Relaxed crystal structures

La2Ir2O7 (Fd-3m), relaxed in r2SCANh:
{"group": "Fd-3m", "origin": 2, "cell": {"a": 10.472}, "sites": [["La", "16d", 0.5, 0.5, 0.5], ["Ir", "16c", 0, 0, 0], ["O", "48f", 0.3283, 0.125, 0.125], ["O", "8b", 0.375, 0.375, 0.375]]}

Mg2IrO4 (Imma), relaxed in r2SCAN:
{"group": "Imma", "cell": {"a": 5.936, "b": 6.202, "c": 8.384}, "sites": [["Ir", "4a", 0, 0, 0], ["Mg", "4d", 0.25, 0.25, 0.75], ["Mg", "4e", 0, 0.25, 0.3607], ["O", "8h", 0, 0.9802, 0.2383], ["O", "8i", 0.2219, 0.25, 1.0007]]}
